Relaxed structures: amorphous Sc50Ta50 oxide

A learned potential made each cell by melting and quenching, and DFT then relaxed it at 0 K.

A cell of the glass, with its volume free (O68Sc17Ta17), relaxed in r2SCAN+rVV10:
102
Lattice="10.8369 0 0 0 10.8369 0 0 0 10.8369" pbc="T T T"
Sc 4.291 2.671 0.092
O 8.508 9.045 0.09
O 8.161 4.166 0.155
Sc 6.345 5.194 0.19
O 1.551 6.659 0.26
O 1.519 1.772 0.412
O 10.655 4.209 0.381
O 3.709 8.003 0.447
O 8.426 0.636 0.517
Ta 7.586 2.354 0.475
O 2.727 4.166 0.547
O 5.88 10.058 0.64
Ta 1.14 3.37 1.299
O 6.053 3.427 1.304
O 4.696 5.847 1.332
Sc 9.246 5.477 1.392
O 3.127 10.215 1.533
Sc 0.696 0.179 1.744
Sc 7.603 10.114 1.826
O 4.416 1.741 1.918
O 0.79 8.801 1.907
O 7.277 5.952 1.978
O 7.45 1.629 2.405
O 10.637 2.012 2.447
Sc 2.782 8.322 2.4
O 9.749 10.369 2.52
O 10.177 6.603 2.786
O 9.247 4.146 2.865
O 8.138 8.468 2.888
Ta 5.704 6.172 2.97
O 1.412 3.946 3.132
O 4.658 7.802 3.05
Ta 9.989 8.547 3.108
Ta 3.936 0.381 3.169
O 2.054 1.095 3.216
Sc 5.72 2.814 3.296
O 5.7 10.27 3.422
Ta 8.905 2.261 3.57
O 2.168 6.925 3.842
O 5.17 4.65 3.861
O 3.266 9.595 4.044
Sc 10.145 5.241 4.35
Ta 1.23 2.396 4.36
O 7.381 3.112 4.46
O 4.458 1.638 4.559
O 6.298 7.113 4.606
Ta 5.183 8.878 4.724
O 9.082 0.906 4.775
O 10.305 3.126 4.914
O 10.464 8.466 4.908
O 8.366 5.659 5.284
O 0.708 0.894 5.509
Ta 2.277 6.82 5.65
O 2.344 2.986 5.686
O 6.911 9.023 5.766
O 0.742 5.515 5.857
O 3.941 7.755 5.912
Sc 7.313 4.142 6.215
Ta 7.457 7.164 6.249
O 4.709 10.095 6.178
Ta 10.063 1.29 6.587
O 3.1 5.343 6.556
Sc 3.99 1.818 6.721
O 8.306 2.202 6.749
O 9.497 10.188 6.718
O 1.504 8.249 6.83
O 9.343 7.131 6.936
O 6.284 5.961 7.01
Ta 10.418 8.628 6.95
O 5.668 3.355 7.132
Ta 1.495 4.208 7.342
O 0.011 2.99 7.418
Sc 3.272 9.382 7.503
Sc 6.331 9.997 7.547
O 2.74 0.468 7.562
O 5.616 1.053 7.667
Sc 4.587 4.966 7.943
O 7.441 8.228 8.009
O 3.012 3.328 8.172
O 7.873 4.137 8.239
O 10.786 0.69 8.329
Ta 7.115 2.116 8.261
O 7.749 0.245 8.512
O 0.652 5.111 8.686
O 4.869 9.352 8.84
O 3.5 6.493 8.937
O 10.236 8.65 8.919
Sc 9.616 4.227 9.267
Sc 1.762 0.606 9.375
O 2.315 9.442 9.447
O 8.797 2.245 9.62
Sc 9.385 0.012 9.707
Ta 8.224 7.704 9.695
O 4.812 4.526 9.92
O 6.197 2.102 10.053
O 3.762 0.814 10.175
O 9.333 6.269 10.181
O 6.63 6.984 10.23
Sc 0.839 8.492 10.446
Ta 4.275 9.825 10.632
Ta 3.293 6.109 10.722
O 0.311 10.453 10.71

A cell of the glass, with its volume free (O68Sc17Ta17), relaxed in r2SCAN+rVV10:
102
Lattice="10.83 0 0 0 10.83 0 0 0 10.83" pbc="T T T"
Sc 9.098 2.72 0.026
Ta 6.244 5.349 0.04
Sc 6.178 0.38 0.066
Ta 9.329 6.091 0.257
O 0.794 2.645 0.358
Sc 1.383 8.116 0.483
O 4.944 9.588 0.469
Sc 1.018 0.701 0.628
O 7.836 4.49 0.909
O 4.999 4.127 1.105
O 1.888 5.348 1.154
O 3.194 7.681 1.222
O 8.624 7.607 1.398
O 2.141 9.867 1.433
O 7.649 0.112 1.515
O 5.041 1.128 1.676
O 5.933 6.341 1.762
Sc 3.856 6.005 1.94
Ta 4.041 9.239 2.038
O 9.331 2.763 2.137
O 9.887 5.539 2.126
Ta 4.807 2.765 2.396
O 2.952 2.92 2.533
O 0.516 7.79 2.468
O 0.475 0.828 2.602
Ta 8.233 4.135 2.888
O 5.903 9.357 2.953
Sc 0.932 5.678 3.074
Ta 9.364 7.513 3.119
Sc 0.885 9.829 3.136
Ta 7.64 10.152 3.134
O 6.643 3.155 3.221
O 9.605 9.55 3.168
O 4.194 7.654 3.373
O 3.34 10.401 3.502
Sc 6.224 7.205 3.609
O 2.87 5.474 3.709
O 7.987 5.937 3.694
Sc 10.442 2.157 3.84
O 0.809 3.795 3.827
O 7.833 8.323 4.072
O 4.548 3.076 4.413
O 7.532 0.639 4.469
Ta 2.6 3.368 4.504
O 9.029 3.675 4.526
O 10.412 6.578 4.533
O 2.141 1.652 5.08
O 1.284 9.707 5.05
O 5.472 6.207 5.218
Sc 3.628 6.967 5.262
Sc 6.194 2.255 5.378
Ta 3.092 10.611 5.356
O 4.854 0.657 5.58
O 9.952 1.377 5.669
Sc 9.216 5.348 5.731
O 3.811 8.972 5.908
O 2.459 4.367 6.118
O 1.799 6.908 6.11
Sc 0.315 8.288 6.237
Sc 8.531 0.043 6.252
O 9.215 8.917 6.289
O 6.883 3.74 6.629
O 10.619 4.125 6.613
O 7.788 6.361 6.69
O 6.914 9.52 6.931
Sc 5.952 5.465 7.025
O 6.978 1.253 7.097
Ta 1.14 5.401 7.137
O 10.398 6.538 7.161
O 3.084 0.379 7.446
Sc 10.368 2.281 7.42
Sc 5.357 10.724 7.414
O 4.573 2.887 7.487
O 3.98 6.318 7.466
Ta 7.944 8.058 7.539
O 1.067 9.469 7.631
O 9.679 0.324 8.002
O 1.44 2.546 8.132
O 6.171 7.444 8.319
Ta 6.743 2.634 8.534
Ta 3.246 2.144 8.585
O 8.7 2.808 8.593
O 4.282 9.373 8.584
O 1.575 5.351 8.941
Ta 4.329 7.445 8.881
Ta 2.324 9.887 8.87
O 9.124 8.396 8.953
O 5.257 1.198 9.112
O 6.134 4.431 9.111
O 2.525 8.036 9.537
Ta 9.422 10.248 9.576
O 7.587 10.376 9.677
O 2.557 0.687 9.918
O 3.136 3.43 10.023
O 7.692 6.349 10.102
O 0.604 9.777 10.193
O 7.12 2.254 10.429
O 10.198 4.485 10.358
O 4.621 6.31 10.367
Ta 1.463 4.23 10.534
O 10.753 7.045 10.532
O 9.843 0.827 10.801

A cell of the glass, with its volume free (O68Sc17Ta17), relaxed in r2SCAN+rVV10:
102
Lattice="10.6939 0 0 0 10.6939 0 0 0 10.6939" pbc="T T T"
O 0.344 4.291 0.157
O 8.352 9.128 0.258
Ta 9.713 2.766 0.443
Ta 0.803 6.002 0.501
Sc 4.209 10.324 0.472
Sc 7.569 0.352 0.573
Sc 8.164 5.652 0.605
Sc 4.03 7.204 0.578
Ta 4.783 4.15 0.689
O 2.063 10.377 0.701
O 9.987 0.204 1.251
O 5.373 8.583 1.28
O 6.657 4.478 1.434
O 8.078 2.113 1.453
O 0.246 7.557 1.677
O 5.518 0.424 1.789
O 9.287 4.326 1.867
O 4.241 5.657 1.86
Ta 1.037 0.506 2.03
O 0.437 2.402 1.952
Sc 9.446 9.029 2.044
O 4.227 3.159 2.24
O 8.291 7.159 2.232
O 2.873 8.032 2.201
O 1.484 5.505 2.324
O 7.723 9.997 2.576
Ta 7.585 3.419 2.877
Ta 6.072 9.233 2.886
O 0.562 9.632 3.124
O 2.566 1.017 3.193
Sc 4.644 1.482 3.247
Ta 1.488 7.384 3.201
Sc 0.111 4.036 3.369
Sc 3.59 4.756 3.554
O 9.104 2.602 3.767
O 6.258 2.551 3.92
O 7.714 4.995 3.881
O 10.263 6.118 3.974
O 6.212 7.737 3.993
Ta 8.511 6.752 4.093
O 4.922 10.23 4.069
O 2.109 3.466 4.171
O 2.724 6.348 4.441
O 0.321 1.188 4.712
O 9.094 8.553 4.664
O 5 4.825 5.022
O 1.173 8.096 4.996
Ta 2.128 1.838 5.14
O 7.969 0.476 5.196
Sc 0.358 9.865 5.233
O 4.132 1.658 5.392
O 10.494 3.738 5.386
Ta 9.165 1.813 5.551
Sc 5.319 6.75 5.687
O 2.322 10.546 5.66
O 7.455 6.528 5.823
O 3.864 8.331 5.832
Ta 4.266 10.191 5.921
Sc 5.879 3.233 5.953
O 7.87 3.095 6.069
Ta 2.234 7.099 6.35
Sc 8.119 9.442 6.335
O 6.078 9.585 6.403
O 0.818 5.88 6.684
O 9.857 10.557 6.716
O 1.661 2.534 6.855
Ta 0.123 4.196 7.149
O 3.617 6.006 7.072
O 9.789 2.337 7.505
O 6.435 1.809 7.593
O 9.001 7.586 7.563
O 6.512 4.539 7.695
Ta 7.518 6.172 7.741
O 5.923 7.285 7.662
O 1.86 8.335 7.667
O 9.142 4.875 7.752
O 4.32 10.677 7.783
O 3.924 2.943 8.08
O 1.538 0.527 8.333
Sc 7.978 3.1 8.326
Sc 5.752 9.189 8.449
O 7.811 9.554 8.455
Sc 10.16 0.576 8.642
O 1.507 4.17 8.568
Sc 3.41 5.073 8.833
Ta 5.149 1.642 8.925
Ta 2.141 2.283 8.93
Sc 2.034 9.508 9.218
Ta 9.06 8.271 9.383
O 10.636 9.345 9.39
O 7.575 6.762 9.622
O 8.672 1.451 9.797
O 3.925 8.821 9.817
O 5.897 0.072 9.927
O 3.448 1.157 9.933
O 0.472 2.024 9.944
O 8.593 3.991 10.121
O 4.864 5.671 10.105
O 5.824 2.846 10.201
O 2.302 6.502 10.187
O 9.931 6.693 10.295
O 3.179 3.662 10.404

A cell of the glass, with its volume free (O68Sc17Ta17), relaxed in r2SCAN+rVV10:
102
Lattice="10.744 0 0 0 10.744 0 0 0 10.744" pbc="T T T"
O 1.857 2.24 0.222
O 6.357 5.661 0.346
O 7.288 1.755 0.376
O 4.383 0.905 0.525
O 0.066 8.846 0.625
Ta 3.545 2.91 0.704
O 7.534 7.889 0.716
O 9.922 5.041 0.763
O 4.321 7.072 0.93
O 3.122 4.744 1.091
O 10.145 2.012 1.259
O 5.418 3.342 1.356
O 7.901 3.84 1.534
Sc 8.022 5.968 1.579
O 1.481 6.775 1.68
O 5.56 9.251 1.713
Sc 5.032 5.335 2.044
O 2.476 10.5 2.006
Sc 1.337 1.443 2.145
Ta 6.942 2.101 2.238
Ta 9.744 3.587 2.251
Ta 0.197 8.048 2.382
Sc 7.737 9.019 2.427
Ta 4.311 10.482 2.356
O 3.065 2.355 2.54
O 9.214 7.351 2.512
O 7.634 0.302 2.801
O 0.784 3.829 2.809
O 9.697 9.758 2.864
O 5.285 1.229 3.048
O 6.689 5.87 3.091
Sc 1.98 5.352 3.227
O 8.652 2.324 3.37
O 3.835 4.822 3.622
O 6.267 3.355 3.713
O 9.055 4.894 3.715
O 1.25 9.016 3.652
Ta 9.306 0.48 4.033
O 0.277 1.415 4.032
O 0.621 6.751 4.121
O 4.345 9.6 4.136
Sc 4.275 2.859 4.181
O 6.995 8.485 4.172
Ta 7.224 4.718 4.725
O 2.665 1.771 5.091
O 1.465 4.515 5.423
Sc 10.28 5.446 5.367
Ta 0.808 8.496 5.418
Ta 5.595 8.69 5.356
O 10.32 9.944 5.444
O 8.325 0.512 5.616
O 5.808 5.488 5.595
Ta 1.027 2.534 5.731
O 10.003 3.254 5.678
O 4.949 2.027 6.007
O 7.323 3.169 6.008
O 9.859 7.467 6.076
O 2.29 9.458 6.059
O 5.791 10.281 6.23
Sc 3.658 0.294 6.286
O 8.366 5.444 6.262
O 4.269 7.58 6.285
O 1.578 6.93 6.606
Sc 6.787 1.308 6.697
O 3.732 4.768 6.736
O 6.714 7.488 6.729
O 0.582 1.232 7.031
Sc 8.791 3.538 7.257
Sc 9.711 10.69 7.335
Ta 5.167 6.095 7.39
Ta 8.509 7.374 7.387
O 1.894 3.283 7.545
O 10.565 5.016 7.531
Ta 1.923 5.244 7.467
Sc 4.349 3.06 7.676
Sc 2.787 8.256 7.752
O 8.542 9.131 7.882
O 3.276 1.356 8.03
O 8.502 1.571 7.99
O 0.575 9.088 7.992
O 4.004 9.767 7.97
O 5.911 4.522 8.211
O 3.369 6.298 8.48
O 5.755 1.381 8.552
Sc 1.38 1.759 8.943
O 9.034 6.513 9.029
O 5.707 7.125 8.984
Ta 4.451 0.28 9.375
O 10.59 3.081 9.366
O 8.343 3.914 9.386
O 10.423 0.377 9.477
O 1.284 5.401 9.467
Ta 10.115 4.95 9.563
O 4.286 3.286 9.73
O 2.304 0.018 9.808
O 2.259 8.189 9.81
Ta 0.881 9.543 9.792
Sc 9.039 1.853 9.998
O 5.524 9.566 9.969
Sc 6.416 3.85 10.199
Sc 2.599 6.433 10.722
Ta 5.794 7.834 10.728

A cell of the glass, with its volume free (O68Sc17Ta17), relaxed in r2SCAN+rVV10:
102
Lattice="10.736 0 0 0 10.736 0 0 0 10.736" pbc="T T T"
Ta 10.314 10.634 0.001
O 4.197 0.495 0.075
Ta 7.853 3.198 0.07
O 0.666 7.788 0.15
Ta 4.989 5.064 0.322
O 7.449 1.317 0.362
Sc 6.957 7.314 0.414
Sc 10.229 6.197 0.828
O 6.365 9.275 0.819
O 3.75 3.528 0.871
O 6.157 3.472 0.943
O 3.327 5.858 1.041
O 1.132 10.461 1.032
O 3.388 8.557 1.09
O 1.438 2.578 1.453
O 9.173 10.191 1.48
Ta 2.099 4.326 1.598
O 8.608 3.696 1.74
O 8.478 7.187 1.738
O 6.022 5.936 1.769
Ta 7.395 0.244 1.954
Sc 1.604 8.619 2.017
O 0.267 5.01 2.28
Sc 1.723 0.912 2.621
O 5.588 0.501 2.694
O 10.694 7.481 2.668
Sc 6.779 4.385 2.797
O 8.029 1.507 3.113
O 7.412 9.395 3.33
O 5.2 3.302 3.407
O 2.21 7.169 3.368
Sc 9.597 2.913 3.545
O 2.492 4.667 3.474
Ta 8.987 8.062 3.479
O 1.949 9.822 3.543
O 0.099 1.224 3.672
O 3.197 1.433 3.897
Ta 0.712 5.969 3.942
Ta 4.965 1.599 4.141
O 8.271 4.341 4.22
O 4.576 8.451 4.284
O 9.869 9.469 4.337
O 0.152 4.226 4.628
O 9.603 6.53 4.61
O 6.043 5.309 4.724
O 7.481 7.474 4.758
Ta 6.158 9.061 4.827
Sc 4.054 4.494 4.856
Sc 2.589 8.416 4.856
O 5.733 0.173 5.392
Ta 10.637 0.27 5.406
O 9.502 2.14 5.527
Ta 7.763 5.616 5.491
O 1.524 6.564 5.656
O 4.538 2.719 5.824
O 1.154 9.579 6.148
O 1.153 1.499 6.259
O 7.107 2.81 6.273
O 2.331 3.963 6.288
Sc 0.243 3.463 6.44
O 4.2 5.512 6.624
O 9.247 0.053 6.689
O 6.267 8.694 6.683
O 3.406 8.112 6.846
O 9.029 5.061 6.965
Sc 2.898 2.098 7.068
Ta 8.414 1.869 7.225
Ta 2.288 5.733 7.244
O 3.329 0.069 7.273
O 6.674 5.588 7.303
O 9.298 8.107 7.425
Sc 5.383 0.119 7.527
Sc 5.688 3.642 7.48
Ta 2.258 9.352 7.772
O 9.991 2.565 8.034
O 0.84 4.763 8.042
O 7.285 0.515 8.061
Sc 5.14 7.114 8.074
O 1.281 7.475 8.14
O 4.81 1.911 8.209
Sc 7.719 9.197 8.173
O 7.51 3.296 8.723
Ta 8.191 5.466 8.712
O 3.313 6.159 8.788
Ta 10.393 8.128 8.886
O 5.566 9.379 8.933
O 2.227 2.463 8.981
O 7.246 7.291 8.963
O 0.672 9.911 9.005
O 4.887 4.189 9.348
O 3.166 8.884 9.405
Sc 0.448 3.368 9.588
O 9.519 6.609 9.649
O 9.075 9.409 9.73
Sc 3.931 2.328 9.983
O 9.365 4.31 10.038
O 7.102 5.216 10.338
O 5.062 7.002 10.262
Sc 2.578 7.093 10.352
O 10.052 1.682 10.5
O 1.178 5.035 10.729
Ta 4.629 9.464 10.7

A cell of the glass, with its volume free (O68Sc17Ta17), relaxed in r2SCAN+rVV10:
102
Lattice="10.6568 0 0 0 10.6568 0 0 0 10.6568" pbc="T T T"
Ta 1.701 5.415 0.044
O 5.631 8.637 0.167
O 1.155 3.54 0.323
O 0.221 8.303 0.427
O 3.084 9.27 0.378
O 5.325 5.972 0.494
Sc 6.104 10.639 0.615
O 9.1 2.363 0.658
O 10.477 0.15 0.845
Ta 4.105 7.637 0.822
Ta 5.35 4.016 0.875
O 5.292 1.909 1.133
O 0.001 5.637 1.238
O 7.142 3.97 1.424
O 3.367 4.509 1.368
O 7.837 7.598 1.382
O 2.175 6.792 1.51
O 7.791 10.089 1.613
Sc 10.418 3.483 1.672
Sc 8.338 5.7 1.664
Sc 1.561 0.712 1.8
Sc 9.109 0.838 2.134
Ta 0.45 7.464 2.154
O 5.167 10.452 2.469
O 2.877 2.129 2.634
O 4.351 7.657 2.61
O 10.195 9.168 2.753
O 0.122 1.834 2.854
Ta 4.7 1.568 2.951
O 5.12 3.638 2.961
O 9.003 4.139 3.015
Ta 8.386 8.576 3.017
O 2.175 9.854 3.036
O 9.468 6.795 3.066
Ta 3.032 4.142 3.244
O 6.847 5.609 3.315
O 1.194 4.198 3.483
Ta 7.178 3.701 3.659
O 6.671 8.383 3.845
O 6.328 1.776 3.942
O 1.167 7.397 3.973
Sc 5.4 6.81 4.093
O 8.301 10.473 4.051
O 3.658 5.569 4.328
Sc 5.989 10.106 4.417
O 8.547 2.376 4.496
O 4.139 0.472 4.699
Sc 10.364 3.228 4.663
Ta 2.705 9.572 4.777
O 3.56 3.088 4.908
O 9.007 7.991 5.103
O 4.348 8.646 5.236
Ta 10.544 6.744 5.331
O 1.956 0.619 5.514
O 6.933 4.152 5.463
O 9.866 5.02 5.468
Ta 8.581 0.847 5.742
O 6.083 6.694 6.005
O 10.322 1.685 6.057
O 1.506 8.924 6.135
O 6.916 10.317 6.19
Ta 3.308 1.775 6.305
Sc 3.104 4.944 6.267
O 1.479 6.095 6.26
O 9.502 10.055 6.667
O 2.212 3.197 6.99
Sc 8.397 8.411 6.98
Sc 0.661 0.082 7.075
O 4.96 1.345 7.135
Ta 6.667 5.112 7.084
O 4.922 4.392 7.255
O 10.279 7.28 7.277
Sc 4.978 7.884 7.258
O 7.776 1.599 7.366
O 8.142 6.432 7.468
O 3.545 6.51 7.458
Sc 1.78 7.511 7.806
O 2.412 0.968 7.991
Ta 6.351 0.358 8.072
O 3.485 9.006 8.094
O 7.92 4.151 8.243
O 6.506 9.064 8.19
Ta 9.519 5.524 8.545
O 5.961 6.505 8.607
O 10.312 3.733 8.717
O 1.124 9.404 8.821
O 10.293 0.875 8.917
Sc 1.491 2.675 9.094
Sc 4.373 5.331 9.058
Sc 8.789 2.309 9.237
O 2.604 4.357 9.277
O 0.63 6.16 9.27
O 8.788 8.794 9.287
Ta 3.062 10.321 9.442
O 4.868 0.244 9.48
O 7.315 0.78 9.682
O 5.317 3.628 9.768
O 3.118 6.71 9.985
Sc 7.158 7.605 9.958
Ta 10.271 9.738 9.953
O 8.605 5.95 10.114
O 2.166 1.059 10.499
